Relaxed surfaces of LaLi2V2O6 (P4/mmm)

Miller indices refer to the conventional cell with roughly a = 3.9 Å, c = 7.6 Å. A slab's termination, or an adsorbate's site, needn't be the most stable one. Unless it was free, the lattice is the bulk crystal's, which may come from another functional.

A (001) slab (3 La, 6 Li, 18 O and 6 V atoms, net moment 0.1 μB), relaxed in r2SCAN with the first 11 atoms held:
33
Lattice="3.8711 0 0 0 7.8076 0 0 0 25.3177" pbc="T T F"
La 0 0 11.691
O 1.936 1.876 11.691
Li 1.936 3.904 11.691
O 1.936 5.931 11.691
O 1.936 0 13.627
O 0 1.876 13.627
V 1.936 1.928 13.627
Li 0 3.904 13.627
O 1.936 3.904 13.627
O 0 5.931 13.627
V 1.936 5.88 13.627
Li 1.936 4.159 7.719
O 1.936 6.106 7.742
O 1.936 1.62 7.809
La 0 7.766 8.013
O 1.936 3.863 9.631
O 0 1.82 9.729
V 1.936 1.907 9.688
Li 0 3.844 9.694
O 0 5.897 9.728
V 1.936 5.865 9.738
O 1.936 7.796 9.861
O 1.936 5.855 15.526
O 1.936 1.916 15.571
Li 1.936 3.873 15.607
La 0 0.03 15.682
O 1.936 7.795 17.297
V 1.936 1.929 17.446
V 1.936 5.86 17.371
O 0 5.861 17.54
O 0 1.932 17.61
O 1.936 3.904 17.592
Li 0 3.906 17.883

A (001) slab (2 La, 4 Li, 12 O and 4 V atoms, net moment 0.1 μB), relaxed in r2SCAN with the first 11 atoms held:
22
Lattice="3.8711 0 0 0 3.8711 0 0 0 29.279" pbc="T T F"
O 1.936 0 11.624
O 0 1.936 11.624
V 1.936 1.936 11.675
Li 1.936 0 13.651
Li 0 1.936 13.651
O 1.936 1.936 13.651
V 1.936 1.936 15.628
O 1.936 0 15.679
O 0 1.936 15.679
La 0 0 17.555
O 1.936 1.936 17.555
O 1.936 0 7.902
O 0 1.936 7.902
V 1.936 1.936 7.879
La 0 0 9.695
O 1.936 1.936 9.742
O 1.936 0 19.435
O 0 1.936 19.435
V 1.936 1.936 19.502
Li 1.936 0 21.357
Li 0 1.936 21.357
O 1.936 1.936 21.505

A (112) slab (5 La, 10 Li, 30 O and 10 V atoms), relaxed in r2SCAN with the first 15 atoms held:
55
Lattice="5.4745 0 0 0 9.5357 0 0 0 26.8461" pbc="T T F"
V 2.737 1.671 12.316
V 0 6.399 12.288
Li 1.369 8.803 12.302
Li 4.106 8.803 12.302
La 0 3.25 13.423
O 2.737 3.25 13.423
O 1.369 5.572 13.38
O 4.106 5.572 13.38
O 0 8.018 13.423
O 1.369 0.928 13.466
O 4.106 0.928 13.466
V 2.737 4.828 14.53
Li 1.369 7.232 14.544
Li 4.106 7.232 14.544
V 0 0.1 14.558
O 4.543 4.9 7.481
Li 0.197 3.453 7.551
V 2.88 4.878 7.998
Li 0.163 0.363 8.575
O 5.076 2.147 8.769
O 1.626 3.885 8.789
O 1.493 8.635 8.814
O 2.853 6.34 9.071
La 5.396 6.792 9.107
O 4.222 8.842 9.099
Li 3.703 1.186 9.767
V 2.706 8.21 9.949
V 0.138 3.126 10.139
O 5.371 4.91 10.82
O 1.339 7.198 11.128
O 2.733 0.119 11.186
O 4.103 2.648 11.221
O 4.049 7.188 11.199
O 1.352 2.675 11.306
La 2.761 5.034 11.304
La 2.761 1.466 15.542
O 1.352 3.825 15.54
O 4.103 3.851 15.625
O 4.049 8.847 15.648
O 2.733 6.38 15.66
O 1.339 8.837 15.718
O 5.371 1.589 16.026
V 0.138 3.374 16.707
V 2.706 7.825 16.897
Li 3.702 5.313 17.08
O 4.221 7.193 17.748
La 5.396 9.243 17.739
O 2.853 0.16 17.775
O 1.492 7.4 18.032
O 1.626 2.614 18.057
O 5.076 4.352 18.077
Li 0.163 6.136 18.271
V 2.88 1.621 18.848
Li 0.197 3.047 19.295
O 4.543 1.599 19.365

A (101) slab (6 La, 12 Li, 36 O and 12 V atoms, net moment 0.5 μB), relaxed in r2SCAN with the first 22 atoms held:
66
Lattice="7.8076 0 0 0 8.656 0 0 0 25.1616" pbc="T T F"
La 0 1.731 11.282
O 1.876 6.059 11.282
Li 3.904 6.059 11.282
O 5.931 6.059 11.282
O 1.876 0 12.148
Li 3.904 0 12.148
O 5.931 0 12.148
O 0 4.328 12.148
V 1.928 4.328 12.148
O 3.904 4.328 12.148
V 5.88 4.328 12.148
O 1.876 2.597 13.014
Li 3.904 2.597 13.014
O 5.931 2.597 13.014
La 0 6.925 13.014
O 0 0.866 13.879
V 1.928 0.866 13.879
O 3.904 0.866 13.879
V 5.88 0.866 13.879
O 1.876 5.194 13.879
Li 3.904 5.194 13.879
O 5.931 5.194 13.879
Li 3.897 3.226 7.103
O 2.015 3.223 7.177
O 5.778 3.163 7.17
La 7.784 8.477 8.047
Li 4.347 6.724 8.59
O 6.224 6.732 8.638
V 1.957 2.495 8.678
V 5.83 2.49 8.698
O 1.492 6.74 8.671
O 7.8 2.232 8.845
O 3.895 2.512 8.878
O 2.022 0.649 8.983
O 5.785 0.656 9.129
Li 3.891 0.67 9.224
La 7.803 5.143 9.594
O 1.81 3.449 10.292
O 5.976 3.474 10.279
V 1.956 7.689 10.291
O 3.878 7.652 10.269
Li 3.888 3.501 10.4
V 5.889 7.733 10.422
O 0.032 8.033 10.438
O 6.001 7.719 14.65
La 7.8 3.634 14.658
O 1.801 7.722 14.662
Li 3.895 7.731 14.677
O 0.001 6.05 15.521
O 3.901 6.033 15.626
O 1.948 1.494 15.709
O 5.877 1.505 15.704
V 1.916 6.102 15.736
V 5.886 6.101 15.723
Li 3.911 1.515 15.751
La 7.8 8.539 16.308
O 1.879 4.286 16.481
O 5.928 4.293 16.491
Li 3.901 4.35 16.611
V 1.915 2.646 17.163
V 5.883 2.657 17.177
O 1.967 7.066 17.173
O 5.844 7.077 17.162
Li 3.91 7.049 17.338
O 0.007 2.2 17.435
O 3.902 2.571 17.371

A (201) slab (6 La, 12 Li, 36 O and 12 V atoms, net moment 1 μB), relaxed in r2SCAN with the first 28 atoms held:
66
Lattice="3.8711 0 0 0 16.0879 0 0 0 27.3999" pbc="T T F"
Li 1.936 2.858 11.577
Li 0 10.902 11.577
O 1.936 10.902 11.577
O 1.936 4.826 12.065
V 1.936 12.82 12.053
O 0 12.87 12.065
La 0 6.647 12.517
O 1.936 14.691 12.517
O 0 0.424 12.968
V 1.936 0.474 12.981
O 1.936 8.468 12.968
Li 0 2.392 13.456
O 1.936 2.392 13.456
Li 1.936 10.436 13.456
V 1.936 4.31 13.932
O 0 4.36 13.944
O 1.936 12.404 13.944
O 1.936 6.181 14.395
La 0 14.225 14.395
O 0 8.002 14.847
O 1.936 16.046 14.847
V 1.936 8.052 14.859
Li 1.936 1.926 15.335
Li 0 9.97 15.335
O 1.936 9.97 15.335
O 1.936 3.894 15.823
O 0 11.938 15.823
V 1.936 11.888 15.81
Li 1.936 4.498 7.743
O 1.936 6.212 8.243
La 0 7.616 8.967
O 1.936 15.628 9
O 1.936 3.352 9.225
O 1.936 9.329 9.232
O 0 1.376 9.257
V 1.936 1.279 9.39
Li 0 3.298 9.41
Li 1.936 11.311 9.671
O 0 5.282 10.086
V 1.936 5.269 10.115
O 1.936 13.201 10.237
La 0 14.942 10.409
O 1.936 7.098 10.748
O 1.936 1.063 11.14
O 0 8.89 11.109
V 1.936 8.994 11.122
O 1.936 13.812 16.123
La 0 5.719 16.397
O 1.936 7.553 16.764
O 0 15.592 16.776
V 1.936 15.677 16.813
O 1.936 1.431 17.245
Li 1.936 9.402 17.223
Li 0 1.37 17.603
V 1.936 3.403 17.591
O 0 3.334 17.775
O 1.936 11.688 17.85
O 1.936 5.278 18.011
La 0 13.439 18.001
O 1.936 14.774 18.469
V 1.936 7.081 18.598
O 0 7.104 18.786
O 1.936 9.062 19.197
Li 0 8.903 19.54
V 1.936 10.882 19.486
O 0 11.087 19.811

A (211) slab (7 La, 14 Li, 42 O and 14 V atoms, net moment 2.7 μB), relaxed in r2SCAN with the first 30 atoms held:
77
Lattice="8.7146 0 0 3.4391 7.9435 0 0 0 27.5038" pbc="T T F"
O 4.357 2.83 11.639
Li 6.077 6.801 11.639
La 10.434 6.801 11.639
O 1.681 2.102 12.045
V 6.128 2.063 12.067
O 7.893 6.015 12.078
Li 3.498 1.315 12.484
O 7.855 1.315 12.484
O 5.314 0.529 12.923
V 0.867 0.568 12.902
O 2.541 4.559 12.89
Li 4.357 3.773 13.329
La 8.715 3.773 13.329
O 6.077 7.745 13.329
O 3.401 7.017 13.736
O 6.174 2.987 13.768
V 7.847 6.978 13.757
Li 5.217 6.23 14.174
O 9.574 6.23 14.174
O 0.821 1.531 14.581
O 7.034 5.444 14.613
V 2.587 5.483 14.592
Li 2.638 0.744 15.02
La 6.995 0.744 15.02
O 4.357 4.716 15.02
V 6.128 3.95 15.447
O 10.396 3.988 15.426
O 7.893 7.901 15.458
Li 3.498 3.202 15.865
O 7.855 3.202 15.865
O 4.742 0.682 7.939
O 4.278 5.406 7.973
Li 6.123 4.668 8.245
Li 3.115 1.534 8.429
La 10.56 4.923 8.498
O 11.235 7.482 8.618
O 1.839 0.174 8.749
O 8.017 4.09 8.748
Li 7.017 7.206 8.835
V 6.08 0.165 8.859
V 4.416 6.631 9.232
O 2.305 2.898 9.342
O 8.887 6.525 9.507
O 6.093 5.792 9.878
La 8.95 1.794 10.003
O 6.387 1.073 10.337
O 3.247 5.274 10.345
V 7.826 4.975 10.365
Li 5.128 4.264 10.654
O 9.538 4.352 10.913
O 4.154 7.616 11.091
O 6.998 3.536 11.243
V 2.609 3.602 11.248
O 5.382 2.336 16.263
O 11.274 6.427 16.333
V 9.661 2.502 16.36
La 8.606 5.787 16.54
O 2.678 1.669 16.75
Li 4.317 5.604 16.76
V 4.455 0.904 17.243
O 6.036 4.776 17.205
O 6.199 0.152 17.461
O 8.674 1.11 17.504
Li 1.818 0.278 17.764
V 11.396 7.338 17.909
O 7.041 7.299 18.013
La 6.794 2.654 18.232
O 10.05 3.551 18.166
O 4.472 6.665 18.337
Li 2.9 2.61 18.479
O 4.601 1.945 18.697
V 6.163 5.83 18.738
O 7.94 4.893 18.942
V 9.715 4.846 19.316
O 10.773 6.277 19.454
Li 3.882 5.91 19.961
O 5.553 5.113 20.136
